Relaxed surfaces of MnAu3Pd4 (I4/mmm)

Miller indices refer to the conventional cell with roughly a = 5.7 Å, c = 7.9 Å. A slab's termination, or an adsorbate's site, needn't be the most stable one. Unless it was free, the lattice is the bulk crystal's, which may come from another functional.

A (112) slab (12 Au, 4 Mn and 16 Pd atoms), relaxed in r2SCAN:
32
Lattice="5.59 0 0 0 8.158 0 0 0 25.4351" pbc="T T F"
Pd 1.677 1.974 7.318
Au 4.488 2.001 7.27
Au 0.363 4.098 8.511
Mn 0.365 0.064 8.626
Pd 3.179 4.075 8.618
Pd 3.198 8.151 8.565
Au 1.822 6.137 9.79
Pd 4.64 6.127 9.833
Au 1.881 2.048 10.011
Pd 4.671 2.054 10.003
Pd 0.564 4.108 11.318
Mn 3.353 4.102 11.303
Pd 0.567 8.139 11.341
Au 3.357 8.125 11.331
Pd 2.038 6.106 12.674
Au 4.827 6.112 12.684
Pd 2.064 2.027 12.761
Au 4.865 2.033 12.751
Mn 0.749 0.023 14.132
Pd 3.537 0.029 14.117
Au 0.745 4.046 14.104
Pd 3.535 4.06 14.094
Au 2.221 6.127 15.424
Pd 5.021 6.134 15.432
Pd 5.052 2.048 15.602
Au 2.28 2.058 15.645
Mn 3.738 4.143 16.809
Pd 0.923 8.154 16.817
Au 3.739 0.019 16.924
Pd 0.904 4.072 16.87
Pd 2.425 6.053 18.118
Au 5.203 6.08 18.165

A (213) slab (36 Au, 12 Mn and 48 Pd atoms), relaxed in r2SCAN with the first 32 atoms held:
96
Lattice="5.59 0 0 -0.3734 25.1014 0 0 0 24.2498" pbc="T T F"
Pd 0.56 2.118 10.765
Mn 3.355 2.118 10.765
Au 1.864 8.393 10.765
Pd 4.659 8.393 10.765
Mn 0.373 14.669 10.765
Pd 3.168 14.669 10.765
Pd 1.678 20.944 10.765
Au 4.473 20.944 10.765
Pd 0.56 6.095 11.672
Au 3.355 6.095 11.672
Au 1.864 12.37 11.672
Pd 4.659 12.37 11.672
Au 0.373 18.646 11.672
Pd 3.168 18.646 11.672
Pd 1.678 24.921 11.672
Au 4.473 24.921 11.672
Pd 2.051 3.797 12.578
Au 4.846 3.797 12.578
Pd 0.56 10.072 12.578
Mn 3.355 10.072 12.578
Au 1.864 16.347 12.578
Pd 4.659 16.347 12.578
Mn 0.373 22.623 12.578
Pd 3.168 22.623 12.578
Au 0.747 1.498 13.484
Pd 3.542 1.498 13.484
Pd 2.051 7.774 13.484
Au 4.846 7.774 13.484
Pd 0.56 14.049 13.484
Au 3.355 14.049 13.484
Au 1.864 20.324 13.484
Pd 4.659 20.324 13.484
Au 4.455 5.038 7.24
Pd 0.204 11.246 7.236
Au 1.474 17.589 7.24
Pd 2.812 23.797 7.236
Pd 1.64 5.075 7.281
Pd 4.248 17.626 7.281
Mn 2.92 11.228 7.368
Mn -0.062 23.779 7.368
Au 0.354 2.73 8.014
Au 4.454 8.971 7.986
Au 2.963 15.281 8.014
Au 1.472 21.522 7.986
Pd 3.168 2.732 8.132
Pd 1.663 8.989 8.051
Pd 0.186 15.283 8.132
Pd 4.271 21.54 8.051
Au 1.821 0.466 8.854
Pd 4.633 0.465 8.893
Mn 0.352 6.718 8.925
Pd 3.157 6.761 8.907
Pd 1.651 13.016 8.893
Au 4.429 13.017 8.854
Pd 0.175 19.312 8.907
Mn 2.96 19.268 8.925
Au 1.871 4.429 9.891
Pd 4.669 4.417 9.89
Au 0.379 10.704 9.875
Pd 3.188 10.687 9.888
Pd 1.687 16.967 9.89
Au 4.479 16.98 9.891
Pd 0.207 23.237 9.888
Au 2.987 23.254 9.875
Pd 3.519 5.447 14.362
Mn 0.735 5.481 14.394
Pd 2.052 11.712 14.354
Au 4.841 11.723 14.355
Pd 0.537 17.998 14.362
Mn 3.343 18.032 14.394
Au 1.859 24.273 14.355
Pd 4.661 24.263 14.354
Pd 3.567 9.442 15.319
Pd 0.585 21.993 15.319
Au 2.269 3.103 15.387
Pd 5.038 3.116 15.357
Au 0.777 9.423 15.396
Pd 2.056 15.667 15.357
Au 4.877 15.654 15.387
Au 3.385 21.974 15.396
Mn 3.746 0.835 16.122
Mn 0.764 13.386 16.122
Pd 0.913 0.885 16.186
Pd 5.049 7.131 16.155
Au 2.253 7.174 16.22
Pd 3.521 13.436 16.186
Pd 2.067 19.682 16.155
Au 4.861 19.724 16.22
Pd 0.892 4.891 16.911
Pd 3.501 17.442 16.911
Au 3.717 4.895 17.014
Pd 5.051 11.256 17.014
Au 0.736 17.446 17.014
Pd 2.069 23.807 17.014
Au 2.245 11.219 17.053
Au 4.853 23.77 17.053
